Relaxed point defects in MgTi2O5 (Cmcm)

Each is one defect in a periodic cell, named by the atoms that it adds and removes. Nearby atoms may have rearranged, and its site needn't be the most stable one. Unless it was free, the lattice is the bulk crystal's, which may come from another functional.

N in place of one O atom (Mg10NO49Ti20, charge +1, atomic moments summing to 1.4 μB), loosely relaxed in r2SCAN:
80
Lattice="0 -9.7246 0 0 0 10.0147 -9.3216 -4.8623 0" pbc="T T T"
O -5.521 -11.571 0.616
N -9.317 -11.259 0.618
O -7.471 -6.666 0.618
O -3.794 -6.707 0.618
O -1.846 -1.806 0.619
Ti -7.289 -10.973 0.684
Ti -3.678 -11.007 0.675
Ti -9.317 -6.147 0.702
Ti -5.634 -6.144 0.674
Ti -2.022 -6.114 0.68
O -9.317 -14.067 1.086
O -3.709 -9.264 1.131
O -7.373 -9.233 1.139
O -5.61 -4.402 1.132
O -1.94 -4.373 1.138
O -7.486 -11.833 2.454
Mg -7.452 -7.812 2.52
Mg -3.733 -7.83 2.507
O -9.319 -6.965 2.493
O -5.6 -6.972 2.504
O -1.827 -6.972 2.45
Mg -5.583 -2.968 2.508
Mg -1.863 -2.951 2.518
O -3.716 -2.11 2.505
Mg -9.317 -12.734 2.568
O -7.472 -9.273 3.873
O -3.719 -9.276 3.874
O 0.001 -9.301 3.885
O -5.602 -4.413 3.875
O -1.849 -4.411 3.872
O -5.606 -11.548 4.348
Ti -3.732 -11.03 4.333
O -3.71 -6.685 4.344
Ti -5.578 -6.166 4.331
O -9.318 -11.563 4.372
Ti -7.456 -11.017 4.353
O -7.454 -6.695 4.386
Ti -9.316 -6.185 4.366
Ti -1.854 -6.156 4.351
O -1.863 -1.833 4.386
O -7.461 -12.782 5.633
O -9.32 -7.924 5.636
O -5.58 -7.909 5.632
O -1.86 -7.92 5.634
O -3.739 -3.047 5.632
Ti -7.447 -8.428 5.67
Ti -3.721 -8.446 5.67
Ti -0.003 -8.447 5.667
Ti -5.605 -3.582 5.674
Ti -1.878 -3.565 5.671
O -7.442 -10.19 6.132
O -3.737 -10.191 6.139
O -9.318 -5.337 6.145
O -5.576 -5.328 6.138
O -1.871 -5.328 6.13
O -9.321 -12.478 7.497
O -5.611 -12.478 7.519
Mg -7.463 -11.625 7.514
Mg -3.74 -11.637 7.509
O -7.453 -7.619 7.504
O -3.71 -7.616 7.519
Mg -5.582 -6.773 7.508
Mg -1.857 -6.763 7.511
O -1.866 -2.758 7.504
Mg 0.001 -1.946 7.488
O -0.004 -0.502 8.845
O -7.482 -10.179 8.891
O -3.71 -10.184 8.88
O -5.612 -5.321 8.88
O -1.841 -5.316 8.887
Ti -0.003 -8.511 9.251
Ti -7.46 -8.414 9.327
Ti -3.732 -8.43 9.326
Ti -5.596 -3.568 9.33
Ti -1.868 -3.552 9.328
O -7.493 -12.747 9.42
O -5.597 -7.924 9.368
O -1.827 -7.884 9.42
O -3.724 -3.063 9.367
O 0.001 -3.035 9.408

N in place of one O atom (Mg10NO49Ti20, charge +3, atomic moments summing to 1.5 μB), loosely relaxed in r2SCAN:
80
Lattice="0 -9.7246 0 0 0 10.0147 -9.3216 -4.8623 0" pbc="T T T"
O -9.32 -11.663 0.622
O -5.582 -11.544 0.602
Ti -7.388 -11.021 0.647
O -7.443 -6.703 0.648
O -3.736 -6.681 0.604
Ti -9.317 -6.442 0.627
Ti -1.926 -6.158 0.646
O -1.877 -1.842 0.646
Ti -3.724 -11.009 0.682
Ti -5.589 -6.148 0.681
O -7.447 -9.279 1.107
O -3.714 -9.26 1.128
O -5.609 -4.399 1.129
O -1.876 -4.416 1.107
N 0.001 -9.512 1.866
Mg -9.32 -12.233 2.527
O -7.426 -11.764 2.511
Mg -7.384 -7.873 2.499
Mg -3.727 -7.822 2.503
O -5.564 -6.966 2.503
O -1.892 -6.9 2.511
Mg -5.591 -2.962 2.503
Mg -1.936 -3.011 2.499
O 0 -2.277 2.495
O -3.755 -2.104 2.503
O -9.32 -14.278 3.12
O -7.448 -9.269 3.9
O -3.714 -9.252 3.88
O -5.61 -4.392 3.88
O -1.875 -4.407 3.9
Ti -3.724 -11.001 4.32
O -7.445 -6.684 4.341
Ti -9.318 -6.426 4.35
Ti -5.59 -6.141 4.321
O -1.874 -1.822 4.342
O -9.32 -11.641 4.414
O -5.581 -11.534 4.409
Ti -7.383 -11.008 4.369
O -3.737 -6.671 4.408
Ti -1.932 -6.146 4.369
O -5.6 -7.925 5.649
O 0 -3.011 5.572
O -7.453 -12.76 5.66
Ti -3.744 -8.45 5.695
Ti -7.414 -8.434 5.701
O -1.869 -7.897 5.663
Ti -5.582 -3.589 5.695
Ti -1.912 -3.571 5.701
O -3.723 -3.063 5.651
Ti -0.002 -8.24 5.777
O 0.001 -0.335 5.854
O -3.717 -10.195 6.135
O -5.6 -5.334 6.135
O -7.455 -10.175 6.159
O -1.864 -5.312 6.16
O -5.571 -12.49 7.513
O -9.319 -12.376 7.52
Mg -7.353 -11.594 7.513
Mg -3.721 -11.627 7.51
O -7.512 -7.563 7.506
O -3.753 -7.627 7.512
Mg -5.602 -6.765 7.51
Mg -1.969 -6.732 7.513
O -1.81 -2.699 7.506
Mg 0 -1.746 7.5
O -7.452 -10.188 8.871
O -3.721 -10.2 8.886
O -5.597 -5.338 8.886
O -1.866 -5.325 8.871
O 0.001 -0.362 9.115
Ti -3.745 -8.455 9.329
Ti -7.416 -8.444 9.319
Ti -0.003 -8.266 9.258
Ti -5.582 -3.593 9.33
Ti -1.912 -3.58 9.318
O -7.457 -12.776 9.373
O -5.599 -7.931 9.367
O -1.865 -7.912 9.369
O -3.724 -3.07 9.366
O 0 -3.044 9.426

N in place of one O atom (Mg10NO49Ti20, atomic moments summing to 0.7 μB), loosely relaxed in r2SCAN:
80
Lattice="0 -9.7246 0 0 0 10.0147 -9.3216 -4.8623 0" pbc="T T T"
O -5.554 -11.574 0.628
N -9.318 -11.484 0.553
O -7.466 -6.669 0.627
O -3.762 -6.711 0.629
O -1.851 -1.806 0.628
Ti -7.393 -11 0.672
Ti -3.708 -11.022 0.663
Ti -5.602 -6.161 0.662
Ti -9.316 -6.106 0.663
Ti -1.916 -6.138 0.672
O -9.318 -14.082 1.145
O -3.731 -9.275 1.128
O -7.378 -9.241 1.129
O -5.589 -4.413 1.128
O -1.941 -4.378 1.13
O -7.482 -11.844 2.48
Mg -7.458 -7.811 2.506
Mg -3.726 -7.824 2.495
O -9.319 -6.969 2.515
O -5.597 -6.977 2.507
O -1.833 -6.981 2.478
Mg -5.59 -2.962 2.495
Mg -1.857 -2.949 2.507
O -3.72 -2.116 2.508
Mg -9.319 -12.713 2.573
O -7.472 -9.268 3.871
O -3.719 -9.271 3.867
O 0.001 -9.286 3.9
O -5.601 -4.408 3.866
O -1.847 -4.406 3.87
Ti -7.456 -11.013 4.343
Ti -3.728 -11.025 4.325
Ti -9.316 -6.184 4.342
Ti -5.582 -6.161 4.325
Ti -1.855 -6.15 4.343
O -9.32 -11.548 4.385
O -5.603 -11.544 4.359
O -7.451 -6.681 4.389
O -3.714 -6.681 4.357
O -1.866 -1.819 4.39
O -7.46 -12.778 5.641
O -9.32 -7.912 5.626
O -5.589 -7.91 5.621
O -1.861 -7.916 5.642
O -3.731 -3.048 5.62
Ti -7.455 -8.422 5.681
Ti -3.729 -8.436 5.674
Ti -0.003 -8.447 5.689
Ti -5.598 -3.572 5.676
Ti -1.87 -3.558 5.682
O -7.44 -10.183 6.137
O -3.739 -10.185 6.135
O -5.578 -5.322 6.135
O -1.877 -5.322 6.136
O -9.319 -5.326 6.16
O -5.579 -12.47 7.496
Mg -7.444 -11.634 7.507
Mg -3.722 -11.634 7.504
O -7.461 -7.611 7.5
O -3.74 -7.609 7.498
O 0 -7.591 7.513
Mg -5.597 -6.772 7.504
Mg -1.876 -6.77 7.508
O -1.859 -2.748 7.499
Mg 0.001 -1.905 7.524
O -7.512 -10.188 8.889
O -3.736 -10.19 8.876
O -5.578 -5.328 8.876
O -1.807 -5.325 8.889
O 0 -0.458 8.903
O -7.429 -12.787 9.349
Ti -3.743 -8.434 9.333
Ti -0.003 -8.386 9.318
Ti -5.585 -3.573 9.334
Ti -7.469 -8.423 9.354
O -5.607 -7.912 9.365
O -1.89 -7.921 9.354
Ti -1.86 -3.562 9.357
O -3.713 -3.05 9.363
O 0 -3.045 9.39

N in place of one O atom (Mg10NO49Ti20, charge +2, atomic moments summing to 0.7 μB), loosely relaxed in r2SCAN:
80
Lattice="0 -9.7246 0 0 0 10.0147 -9.3216 -4.8623 0" pbc="T T T"
O -9.32 -11.585 0.624
O -5.581 -11.546 0.613
O -7.443 -6.714 0.649
O -3.736 -6.683 0.613
O -1.876 -1.852 0.647
Ti -7.402 -11.009 0.66
Ti -3.722 -11.016 0.675
Ti -9.316 -6.36 0.693
Ti -5.589 -6.154 0.674
Ti -1.91 -6.145 0.66
O -7.43 -9.271 1.116
O -3.72 -9.265 1.131
O -5.601 -4.403 1.131
O -1.894 -4.408 1.117
N -0.002 -9.502 1.735
Mg -9.32 -12.407 2.499
O -7.433 -11.782 2.51
Mg -7.383 -7.871 2.504
Mg -3.724 -7.824 2.502
O -5.563 -6.969 2.509
O -1.885 -6.917 2.51
Mg -5.594 -2.962 2.503
Mg -1.935 -3.008 2.504
O 0.001 -2.316 2.505
O -3.755 -2.106 2.509
O 0.001 -9.497 3.078
O -7.436 -9.277 3.896
O -3.714 -9.253 3.882
O -5.608 -4.393 3.882
O -1.886 -4.413 3.896
Ti -3.722 -11.004 4.326
O -7.446 -6.685 4.342
Ti -9.317 -6.349 4.277
Ti -5.591 -6.143 4.327
O -1.874 -1.823 4.344
O -9.32 -11.662 4.394
O -5.585 -11.533 4.409
Ti -7.403 -11.02 4.353
O -3.733 -6.67 4.408
Ti -1.911 -6.156 4.354
O 0 -2.992 5.565
O -7.452 -12.756 5.663
Ti -7.443 -8.427 5.695
Ti -3.748 -8.443 5.696
O -5.602 -7.923 5.65
O -1.87 -7.89 5.665
Ti -5.579 -3.581 5.696
Ti -1.885 -3.563 5.695
O -3.721 -3.061 5.652
Ti -0.003 -8.239 5.796
O 0.001 -0.323 5.853
O -3.723 -10.19 6.141
O -5.596 -5.329 6.14
O -7.497 -10.172 6.154
O -1.824 -5.308 6.154
O -5.582 -12.48 7.516
Mg -7.375 -11.594 7.522
Mg -3.722 -11.627 7.514
O -7.503 -7.556 7.5
O -3.742 -7.617 7.516
Mg -5.602 -6.766 7.514
Mg -1.948 -6.73 7.522
O -1.82 -2.692 7.5
Mg 0 -1.753 7.494
O -9.32 -12.406 7.554
O -7.446 -10.182 8.876
O -3.726 -10.19 8.887
O -5.593 -5.328 8.887
O -1.87 -5.319 8.877
O -9.32 -5.234 9.088
Ti -7.45 -8.434 9.323
Ti -3.754 -8.442 9.341
Ti -0.003 -8.293 9.339
Ti -5.575 -3.581 9.341
Ti -1.879 -3.569 9.323
O -7.458 -12.769 9.395
O -5.601 -7.919 9.363
O -1.863 -7.906 9.393
O -3.723 -3.057 9.362
O 0 -3.066 9.395

N in place of one O atom (Mg20NO99Ti40, charge -1), loosely relaxed in r2SCAN:
160
Lattice="-5.5929 4.8623 10.0147 -7.4572 0 -10.0147 -3.7286 -9.7246 10.0147" pbc="T T T"
O -7.458 0.455 -6.114
Ti -7.457 -1.31 -5.692
O -9.327 -1.82 -5.616
O -7.458 -3.056 -4.378
O -9.318 1.812 -4.376
Ti -9.321 -3.576 -4.333
Ti -7.456 1.278 -4.324
O -9.315 -5.329 -3.868
O -7.455 -0.464 -3.856
O -3.726 -0.462 -3.869
O -5.594 -2.751 -2.504
O -9.321 -2.75 -2.502
Mg -7.457 -1.911 -2.499
O -11.175 2.108 -2.506
O -9.305 -5.315 -1.135
O -11.161 -0.475 -1.126
O -7.448 -0.461 -1.127
O -3.716 -0.46 -1.129
Ti -9.317 -3.568 -0.665
Ti -5.588 -3.571 -0.666
Ti -11.191 1.288 -0.669
Ti -7.453 1.296 -0.665
O -11.185 -3.06 -0.624
O -7.453 -3.044 -0.629
O -9.312 1.807 -0.634
O -5.586 1.815 -0.624
O -7.454 -6.686 0.638
O -11.186 -6.597 0.642
O -1.876 -1.859 0.628
O -9.314 -1.819 0.633
O -5.586 -1.824 0.633
O -11.173 3.001 0.626
Ti -9.328 -6.156 0.669
Ti -11.182 -1.304 0.669
Ti -7.448 -1.299 0.673
Ti -3.71 -1.302 0.668
Ti -13.049 3.596 0.674
Ti -9.337 3.557 0.667
O -9.299 -4.4 1.134
O -5.593 -4.412 1.138
O -11.182 0.441 1.139
O -7.449 0.452 1.141
O -3.719 0.452 1.138
N -11.185 -9.272 1.153
Mg -11.187 -7.795 2.54
Mg -7.463 -7.823 2.505
O -9.318 -6.963 2.513
Mg -13.05 -2.957 2.506
Mg -9.316 -2.958 2.507
Mg -5.589 -2.961 2.508
Mg -1.861 -2.964 2.504
O -11.182 -2.127 2.508
O -7.452 -2.12 2.509
O -3.729 -2.119 2.514
Mg -11.189 1.899 2.502
Mg -7.456 1.905 2.509
Mg -3.727 1.905 2.507
O -13.05 2.711 2.549
O -9.321 2.742 2.512
O -5.594 2.74 2.506
O -13.042 -4.406 3.875
O -9.322 -4.405 3.879
O -5.595 -4.41 3.878
O -11.179 0.453 3.876
O -7.456 0.453 3.875
O -3.724 0.453 3.876
Ti -13.053 -6.156 4.342
Ti -9.322 -6.159 4.341
Ti -5.593 -6.167 4.342
Ti -11.183 -1.299 4.337
Ti -7.453 -1.298 4.341
Ti -3.725 -1.299 4.34
Ti -9.322 3.564 4.338
O -11.186 -6.671 4.389
O -7.46 -6.679 4.384
O -13.046 -1.813 4.378
O -9.318 -1.817 4.382
O -5.592 -1.821 4.389
O -11.182 3.043 4.396
O -7.457 3.042 4.387
O -9.323 -7.909 5.637
O -5.604 -7.916 5.617
O -7.459 -3.052 5.639
O -3.731 -3.057 5.642
O -11.184 -3.047 5.634
O -9.322 1.808 5.636
O -5.591 1.802 5.642
Ti -7.457 -8.433 5.684
Ti -13.053 -3.568 5.683
Ti -9.324 -3.57 5.683
Ti -5.594 -3.575 5.684
Ti -11.186 1.293 5.68
Ti -7.456 1.294 5.683
Ti -3.726 1.291 5.683
O -13.05 -5.32 6.148
O -9.32 -5.32 6.15
O -5.598 -5.327 6.147
O -11.184 -0.462 6.144
O -7.457 -0.462 6.145
O -3.731 -0.462 6.147
O -11.181 -7.607 7.52
O -7.456 -7.614 7.511
O -3.729 -7.599 7.461
Mg -13.047 -6.774 7.515
Mg -9.317 -6.774 7.516
Mg -5.576 -6.784 7.522
O -13.051 -2.75 7.51
O -9.326 -2.751 7.514
O -5.596 -2.745 7.513
Mg -14.931 -1.921 7.522
Mg -11.19 -1.911 7.515
Mg -7.462 -1.913 7.515
Mg -3.728 -1.914 7.514
O -7.466 2.108 7.507
Mg -5.592 2.935 7.508
Mg -9.322 2.952 7.515
O -13.064 -5.324 8.884
O -9.329 -5.325 8.884
O -5.608 -5.316 8.879
O -11.187 -0.463 8.885
O -7.484 -0.474 8.888
O -5.594 4.358 8.869
Ti -5.599 -3.571 9.349
Ti -7.449 1.288 9.347
O -5.593 1.729 9.34
Ti -7.438 -8.428 9.354
O -5.595 -7.89 9.387
Ti -13.071 -3.569 9.353
Ti -9.331 -3.574 9.351
O -11.193 -3.051 9.389
O -7.464 -3.055 9.387
O -14.913 -3.029 9.385
O -9.329 1.809 9.378
Ti -3.729 -8.506 9.469
O -11.191 -6.689 10.646
O -5.594 -1.817 10.643
O -7.462 -6.683 10.651
Ti -9.323 -6.169 10.691
Ti -5.588 -6.158 10.685
O -9.326 -1.829 10.652
Ti -11.19 -1.304 10.689
Ti -7.461 -1.305 10.685
O -13.057 -4.412 11.15
O -5.613 -4.4 11.147
O -9.328 -4.412 11.151
O -7.464 0.441 11.154
O -5.598 -6.963 12.526
Mg -9.323 -2.965 12.528
O -11.188 -2.123 12.524
O -7.458 -2.125 12.523
O -13.062 -4.41 13.889
O -9.323 -4.411 13.886
O -7.467 0.452 13.893
O -7.457 -6.682 14.401
Ti -9.322 -6.144 14.357
O -9.322 -1.817 14.401
Ti -7.459 -1.304 14.355
O -7.447 -3.052 15.631
Ti -9.323 -3.559 15.741
O -9.32 -5.329 16.159
